Relaxed structures: Pt(111) on LaGaO3(010) (orthorhombic perovskite structure)

The metal film is strained to fit the substrate, and the learned potential PET-MAD placed it. DFT then relaxed the substrate's upper half and the film's two nearest planes, with the rest of the film rigid.

The interface (24 Ga, 24 La, 72 O and 56 Pt atoms), relaxed in r2SCAN+rVV10:
176
Lattice="0 5.481 0 -16.5226 0 0 0 0 35.6407" pbc="T T F"
O -13.642 4.64 5.5
O -8.134 4.64 5.5
O -2.627 4.64 5.5
Ga -14.071 3.01 5.793
Ga -8.564 3.01 5.793
Ga -3.056 3.01 5.793
O -15.32 1.822 6.017
O -9.812 1.822 6.017
O -4.305 1.822 6.017
La -13.78 0.199 7.557
La -8.273 0.199 7.557
La -2.765 0.199 7.557
O -13.332 2.702 7.572
O -7.824 2.702 7.572
O -2.316 2.702 7.572
O -11.379 5.332 7.71
O -5.872 5.332 7.71
O -0.364 5.332 7.71
La -11.02 2.88 7.788
La -5.513 2.88 7.788
La -0.005 2.88 7.788
O -14.915 4.293 9.303
O -9.407 4.293 9.303
O -3.9 4.293 9.303
O -15.281 1.566 9.351
O -9.774 1.566 9.351
O -4.266 1.566 9.351
Ga -16.517 0.006 9.578
Ga -11.01 0.006 9.578
Ga -5.502 0.006 9.578
Ga -13.76 2.762 9.644
Ga -8.252 2.762 9.644
Ga -2.745 2.762 9.644
O -12.53 1.257 9.857
O -7.022 1.257 9.857
O -1.515 1.257 9.857
O -12.227 3.942 9.954
O -6.719 3.942 9.954
O -1.212 3.942 9.954
O -16.146 0.049 11.536
O -10.639 0.049 11.536
O -5.131 0.049 11.536
La -13.735 5.378 11.525
La -8.227 5.378 11.525
La -2.72 5.378 11.525
La -11.034 2.624 11.596
La -5.526 2.624 11.596
La -0.019 2.624 11.596
O -14.145 2.786 11.57
O -8.638 2.786 11.57
O -3.13 2.786 11.57
O -12.513 1.247 13.217
O -7.005 1.247 13.217
O -1.498 1.247 13.217
O -12.271 3.988 13.217
O -6.764 3.988 13.217
O -1.256 3.988 13.217
Ga -11.015 0 13.499
Ga -5.508 0 13.499
Ga 0 0 13.499
Ga -13.769 2.741 13.499
Ga -8.261 2.741 13.499
Ga -2.754 2.741 13.499
O -15.259 1.484 13.777
O -9.76 1.496 13.787
O -4.254 1.488 13.781
O -15.03 4.224 13.77
O -9.515 4.232 13.784
O -4.023 4.225 13.772
La -13.77 0.098 15.397
La -2.798 0.1 15.42
La -16.495 2.833 15.429
La -5.502 2.844 15.431
O -11.379 5.445 15.441
O -5.923 5.442 15.441
O -0.41 5.436 15.407
La -8.307 0.108 15.468
O -13.376 2.685 15.463
O -7.891 2.677 15.501
O -2.362 2.679 15.452
La -10.969 2.843 15.469
O -15.272 1.443 17.047
O -4.28 1.49 17.043
O -4.012 4.231 17.009
O -15.013 4.255 16.998
O -9.78 1.498 17.135
O -9.515 4.248 17.083
Ga -16.511 5.46 17.296
Ga -13.808 2.715 17.401
Ga -2.774 2.72 17.387
Ga -10.973 5.474 17.382
Ga -5.485 5.468 17.355
Ga -8.276 2.728 17.5
O -12.47 1.226 17.712
O -1.477 1.192 17.699
O -12.223 3.981 17.704
O -1.19 3.958 17.663
O -6.994 1.191 17.815
O -6.716 3.977 17.75
O -14.341 2.824 19.221
La -13.745 5.302 19.236
O -4.851 0.009 19.312
La -5.442 2.609 19.305
O -3.127 2.84 19.261
La -11.052 2.624 19.361
La -0.078 2.587 19.36
O -8.72 2.886 19.366
La -2.535 5.26 19.39
O -16.091 5.468 19.41
O -10.442 0.018 19.509
La -8.081 5.267 19.553
O -12.542 1.226 20.805
O -12.428 4.013 20.832
O -6.546 1.259 21.031
O -6.444 3.984 21.021
O -1.296 1.219 21.075
O -1.175 3.952 21.078
Ga -5.253 5.401 21.122
Ga -16.516 5.376 21.235
Ga -11.212 5.411 21.216
Pt -13.403 1.284 22.686
Pt -13.387 3.954 22.689
Pt -6.294 1.277 23.147
Pt -1.564 1.267 23.149
Pt -3.902 2.614 23.132
Pt -6.285 3.948 23.145
Pt -3.866 5.349 23.058
Pt -8.593 5.364 23.109
Pt -10.859 1.297 23.245
Pt -8.586 2.62 23.158
Pt -1.548 3.95 23.154
Pt -10.844 3.985 23.253
Pt -15.65 2.572 23.386
Pt -15.585 5.312 23.387
Pt -13.94 1.345 25.285
Pt -13.935 4.072 25.291
Pt -4.715 1.228 25.468
Pt -9.357 1.352 25.539
Pt -2.371 2.503 25.497
Pt -11.687 2.702 25.469
Pt -7.038 2.687 25.513
Pt -4.714 3.972 25.477
Pt -9.362 4.098 25.541
Pt -2.388 5.245 25.464
Pt -11.692 5.45 25.479
Pt -7.044 5.423 25.487
Pt -0.024 1.052 25.582
Pt -0.02 3.8 25.586
Pt -10.266 0.285 27.819
Pt -14.987 0.677 27.819
Pt -3.185 1.068 27.819
Pt -7.906 1.46 27.819
Pt -12.627 1.851 27.819
Pt -0.825 2.243 27.819
Pt -5.545 2.634 27.819
Pt -10.266 3.026 27.819
Pt -14.987 3.417 27.819
Pt -3.185 3.809 27.819
Pt -7.906 4.2 27.819
Pt -12.627 4.592 27.819
Pt -0.825 4.983 27.819
Pt -5.545 5.375 27.819
Pt -8.693 0.155 30.085
Pt -13.413 0.546 30.085
Pt -1.612 0.938 30.085
Pt -6.332 1.329 30.085
Pt -11.053 1.721 30.085
Pt -15.774 2.112 30.085
Pt -3.972 2.504 30.085
Pt -8.693 2.895 30.085
Pt -13.413 3.287 30.085
Pt -1.612 3.678 30.085
Pt -6.332 4.07 30.085
Pt -11.053 4.461 30.085
Pt -15.774 4.853 30.085
Pt -3.972 5.244 30.085

The substrate's slab alone (24 Ga, 24 La and 72 O atoms), relaxed in r2SCAN+rVV10:
120
Lattice="0 5.481 0 -16.5226 0 0 0 0 35.6407" pbc="T T F"
O -13.642 4.64 5.5
O -8.134 4.64 5.5
O -2.627 4.64 5.5
Ga -14.071 3.01 5.793
Ga -8.564 3.01 5.793
Ga -3.056 3.01 5.793
O -15.32 1.822 6.017
O -9.812 1.822 6.017
O -4.305 1.822 6.017
La -13.78 0.199 7.557
La -8.273 0.199 7.557
La -2.765 0.199 7.557
O -13.332 2.702 7.572
O -7.824 2.702 7.572
O -2.316 2.702 7.572
O -11.379 5.332 7.71
O -5.872 5.332 7.71
O -0.364 5.332 7.71
La -11.02 2.88 7.788
La -5.513 2.88 7.788
La -0.005 2.88 7.788
O -14.915 4.293 9.303
O -9.407 4.293 9.303
O -3.9 4.293 9.303
O -15.281 1.566 9.351
O -9.774 1.566 9.351
O -4.266 1.566 9.351
Ga -16.517 0.006 9.578
Ga -11.01 0.006 9.578
Ga -5.502 0.006 9.578
Ga -13.76 2.762 9.644
Ga -8.252 2.762 9.644
Ga -2.745 2.762 9.644
O -12.53 1.257 9.857
O -7.022 1.257 9.857
O -1.515 1.257 9.857
O -12.227 3.942 9.954
O -6.719 3.942 9.954
O -1.212 3.942 9.954
O -16.146 0.049 11.536
O -10.639 0.049 11.536
O -5.131 0.049 11.536
La -13.735 5.378 11.525
La -8.227 5.378 11.525
La -2.72 5.378 11.525
La -11.034 2.624 11.596
La -5.526 2.624 11.596
La -0.019 2.624 11.596
O -14.145 2.786 11.57
O -8.638 2.786 11.57
O -3.13 2.786 11.57
O -12.513 1.247 13.217
O -7.005 1.247 13.217
O -1.498 1.247 13.217
O -12.271 3.988 13.217
O -6.764 3.988 13.217
O -1.256 3.988 13.217
Ga -11.015 0 13.499
Ga -5.508 0 13.499
Ga 0 0 13.499
Ga -13.769 2.741 13.499
Ga -8.261 2.741 13.499
Ga -2.754 2.741 13.499
O -15.265 1.489 13.786
O -9.758 1.49 13.787
O -4.251 1.49 13.787
O -15.033 4.224 13.77
O -9.525 4.225 13.77
O -4.017 4.224 13.771
La -13.791 0.114 15.398
La -8.282 0.114 15.398
La -2.776 0.113 15.399
O -11.393 5.433 15.427
O -5.883 5.433 15.428
O -0.378 5.433 15.427
O -13.393 2.69 15.462
O -7.886 2.693 15.461
O -2.377 2.691 15.462
La -16.486 2.841 15.47
La -10.981 2.841 15.472
La -5.474 2.842 15.471
O -14.98 4.277 17.039
O -9.474 4.276 17.041
O -3.965 4.279 17.047
O -15.283 1.477 17.139
O -9.773 1.477 17.139
O -4.268 1.483 17.139
Ga -11.008 5.458 17.349
Ga -13.765 2.733 17.42
Ga -8.257 2.734 17.42
Ga -2.745 2.731 17.417
Ga -16.515 5.455 17.351
Ga -5.499 5.462 17.352
O -12.525 1.175 17.648
O -7.018 1.179 17.644
O -1.515 1.166 17.65
O -12.161 3.928 17.698
O -6.653 3.931 17.697
O -1.143 3.922 17.696
La -13.774 5.34 19.208
La -8.269 5.349 19.206
La -2.758 5.332 19.215
O -14.139 2.887 19.286
O -8.629 2.886 19.287
O -3.116 2.883 19.283
O -16.083 0.032 19.432
O -10.576 0.038 19.434
O -5.074 0.043 19.426
La -11.03 2.539 19.446
La -5.508 2.549 19.434
La -0.018 2.534 19.446
O -12.569 0.92 20.979
O -7.075 0.901 20.992
O -1.552 0.919 20.972
Ga -11.323 5.212 21.206
Ga -5.811 5.21 21.205
Ga -0.306 5.208 21.205
O -16.441 3.569 21.507
O -10.926 3.576 21.504
O -5.331 3.595 21.491

The strained film alone (56 Pt atoms), relaxed in r2SCAN+rVV10:
56
Lattice="0 5.481 0 -16.5226 0 0 0 0 35.6407" pbc="T T F"
Pt -13.507 1.139 22.952
Pt -13.506 3.877 22.952
Pt -10.923 1.178 23.13
Pt -8.607 2.54 23.125
Pt -10.923 3.92 23.13
Pt -8.605 5.281 23.126
Pt -1.602 1.134 23.247
Pt -6.275 1.165 23.175
Pt -15.782 2.483 23.204
Pt -3.939 2.522 23.202
Pt -6.273 3.907 23.177
Pt -1.601 3.872 23.247
Pt -15.78 5.224 23.199
Pt -3.932 5.262 23.201
Pt -11.699 0.007 25.43
Pt -11.699 2.748 25.43
Pt -16.512 0.95 25.539
Pt -4.738 1.204 25.524
Pt -13.965 1.428 25.47
Pt -9.397 1.352 25.491
Pt -7.078 2.664 25.508
Pt -16.513 3.691 25.539
Pt -4.739 3.944 25.526
Pt -9.397 4.092 25.491
Pt -13.966 4.17 25.47
Pt -7.078 5.404 25.508
Pt -2.383 2.468 25.552
Pt -2.382 5.208 25.55
Pt -10.266 0.285 27.819
Pt -14.987 0.677 27.819
Pt -3.185 1.068 27.819
Pt -7.906 1.46 27.819
Pt -12.627 1.851 27.819
Pt -0.825 2.243 27.819
Pt -5.545 2.634 27.819
Pt -10.266 3.026 27.819
Pt -14.987 3.417 27.819
Pt -3.185 3.809 27.819
Pt -7.906 4.2 27.819
Pt -12.627 4.592 27.819
Pt -0.825 4.983 27.819
Pt -5.545 5.375 27.819
Pt -8.693 0.155 30.085
Pt -13.413 0.546 30.085
Pt -1.612 0.938 30.085
Pt -6.332 1.329 30.085
Pt -11.053 1.721 30.085
Pt -15.774 2.112 30.085
Pt -3.972 2.504 30.085
Pt -8.693 2.895 30.085
Pt -13.413 3.287 30.085
Pt -1.612 3.678 30.085
Pt -6.332 4.07 30.085
Pt -11.053 4.461 30.085
Pt -15.774 4.853 30.085
Pt -3.972 5.244 30.085

The substrate's slab alone (24 Ga, 24 La and 72 O atoms), relaxed in r2SCAN+rVV10:
120
Lattice="0 5.481 0 -16.5226 0 0 0 0 35.6407" pbc="T T F"
O -13.642 4.64 5.5
O -8.134 4.64 5.5
O -2.627 4.64 5.5
Ga -14.071 3.01 5.793
Ga -8.564 3.01 5.793
Ga -3.056 3.01 5.793
O -15.32 1.822 6.017
O -9.812 1.822 6.017
O -4.305 1.822 6.017
La -13.78 0.199 7.557
La -8.273 0.199 7.557
La -2.765 0.199 7.557
O -13.332 2.702 7.572
O -7.824 2.702 7.572
O -2.316 2.702 7.572
O -11.379 5.332 7.71
O -5.872 5.332 7.71
O -0.364 5.332 7.71
La -11.02 2.88 7.788
La -5.513 2.88 7.788
La -0.005 2.88 7.788
O -14.915 4.293 9.303
O -9.407 4.293 9.303
O -3.9 4.293 9.303
O -15.281 1.566 9.351
O -9.774 1.566 9.351
O -4.266 1.566 9.351
Ga -16.517 0.006 9.578
Ga -11.01 0.006 9.578
Ga -5.502 0.006 9.578
Ga -13.76 2.762 9.644
Ga -8.252 2.762 9.644
Ga -2.745 2.762 9.644
O -12.53 1.257 9.857
O -7.022 1.257 9.857
O -1.515 1.257 9.857
O -12.227 3.942 9.954
O -6.719 3.942 9.954
O -1.212 3.942 9.954
O -16.146 0.049 11.536
O -10.639 0.049 11.536
O -5.131 0.049 11.536
La -13.735 5.378 11.525
La -8.227 5.378 11.525
La -2.72 5.378 11.525
La -11.034 2.624 11.596
La -5.526 2.624 11.596
La -0.019 2.624 11.596
O -14.145 2.786 11.57
O -8.638 2.786 11.57
O -3.13 2.786 11.57
O -12.513 1.247 13.217
O -7.005 1.247 13.217
O -1.498 1.247 13.217
O -12.271 3.988 13.217
O -6.764 3.988 13.217
O -1.256 3.988 13.217
Ga -11.015 0 13.499
Ga -5.508 0 13.499
Ga 0 0 13.499
Ga -13.769 2.741 13.499
Ga -8.261 2.741 13.499
Ga -2.754 2.741 13.499
O -15.267 1.493 13.78
O -9.759 1.493 13.78
O -4.251 1.493 13.78
O -15.025 4.234 13.78
O -9.517 4.234 13.78
O -4.01 4.234 13.78
La -13.788 0.117 15.399
La -8.28 0.117 15.399
La -2.773 0.117 15.399
O -11.392 5.436 15.427
O -5.884 5.436 15.427
O -0.376 5.436 15.427
O -13.393 2.69 15.462
O -7.885 2.69 15.462
O -2.378 2.69 15.462
La -16.488 2.843 15.47
La -10.981 2.843 15.47
La -5.473 2.843 15.47
O -14.98 4.279 17.042
O -9.472 4.279 17.042
O -3.965 4.279 17.042
O -15.285 1.482 17.14
O -9.777 1.482 17.14
O -4.269 1.482 17.14
Ga -13.764 2.734 17.418
Ga -8.256 2.734 17.418
Ga -2.748 2.734 17.418
Ga -16.514 5.459 17.35
Ga -11.007 5.459 17.35
Ga -5.499 5.459 17.35
O -12.528 1.172 17.647
O -7.02 1.172 17.647
O -1.512 1.172 17.647
O -12.159 3.926 17.694
O -6.651 3.926 17.694
O -1.144 3.926 17.694
La -13.775 5.34 19.208
La -8.267 5.34 19.208
La -2.76 5.34 19.208
O -14.132 2.887 19.284
O -8.624 2.887 19.284
O -3.117 2.887 19.284
O -16.085 0.036 19.429
O -10.578 0.036 19.429
O -5.07 0.036 19.429
La -11.027 2.539 19.438
La -5.519 2.539 19.438
La -0.012 2.539 19.438
O -12.571 0.912 20.979
O -7.063 0.912 20.979
O -1.556 0.912 20.979
Ga -11.319 5.207 21.204
Ga -5.811 5.207 21.204
Ga -0.304 5.207 21.204
O -16.4 3.574 21.494
O -10.892 3.574 21.494
O -5.385 3.574 21.494

The strained film alone (56 Pt atoms), relaxed in r2SCAN+rVV10:
56
Lattice="0 5.481 0 -16.5226 0 0 0 0 35.6407" pbc="T T F"
Pt -0.014 0.149 23.628
Pt -4.735 0.541 23.628
Pt -9.456 0.932 23.628
Pt -14.177 1.324 23.628
Pt -2.375 1.715 23.628
Pt -7.096 2.107 23.628
Pt -11.816 2.498 23.628
Pt -0.014 2.89 23.628
Pt -4.735 3.281 23.628
Pt -9.456 3.673 23.628
Pt -14.177 4.064 23.628
Pt -2.375 4.456 23.628
Pt -7.096 4.847 23.628
Pt -11.816 5.239 23.628
Pt -3.177 0.379 25.933
Pt -7.898 0.771 25.933
Pt -12.619 1.162 25.933
Pt -0.817 1.554 25.933
Pt -5.537 1.945 25.933
Pt -10.258 2.337 25.933
Pt -14.979 2.728 25.933
Pt -3.177 3.12 25.933
Pt -7.898 3.511 25.933
Pt -12.619 3.903 25.933
Pt -0.817 4.294 25.933
Pt -5.537 4.686 25.933
Pt -10.258 5.077 25.933
Pt -14.979 5.469 25.933
Pt -1.619 0.241 28.217
Pt -6.339 0.632 28.217
Pt -11.06 1.024 28.217
Pt -15.781 1.415 28.217
Pt -3.979 1.807 28.217
Pt -8.7 2.198 28.217
Pt -13.421 2.59 28.217
Pt -1.619 2.981 28.217
Pt -6.339 3.373 28.217
Pt -11.06 3.764 28.217
Pt -15.781 4.156 28.217
Pt -3.979 4.547 28.217
Pt -8.7 4.939 28.217
Pt -13.421 5.33 28.217
Pt -0.045 0.11 30.483
Pt -4.766 0.502 30.483
Pt -9.486 0.893 30.483
Pt -14.207 1.285 30.483
Pt -2.405 1.676 30.483
Pt -7.126 2.068 30.483
Pt -11.847 2.459 30.483
Pt -0.045 2.851 30.483
Pt -4.766 3.242 30.483
Pt -9.486 3.634 30.483
Pt -14.207 4.025 30.483
Pt -2.405 4.417 30.483
Pt -7.126 4.808 30.483
Pt -11.847 5.2 30.483
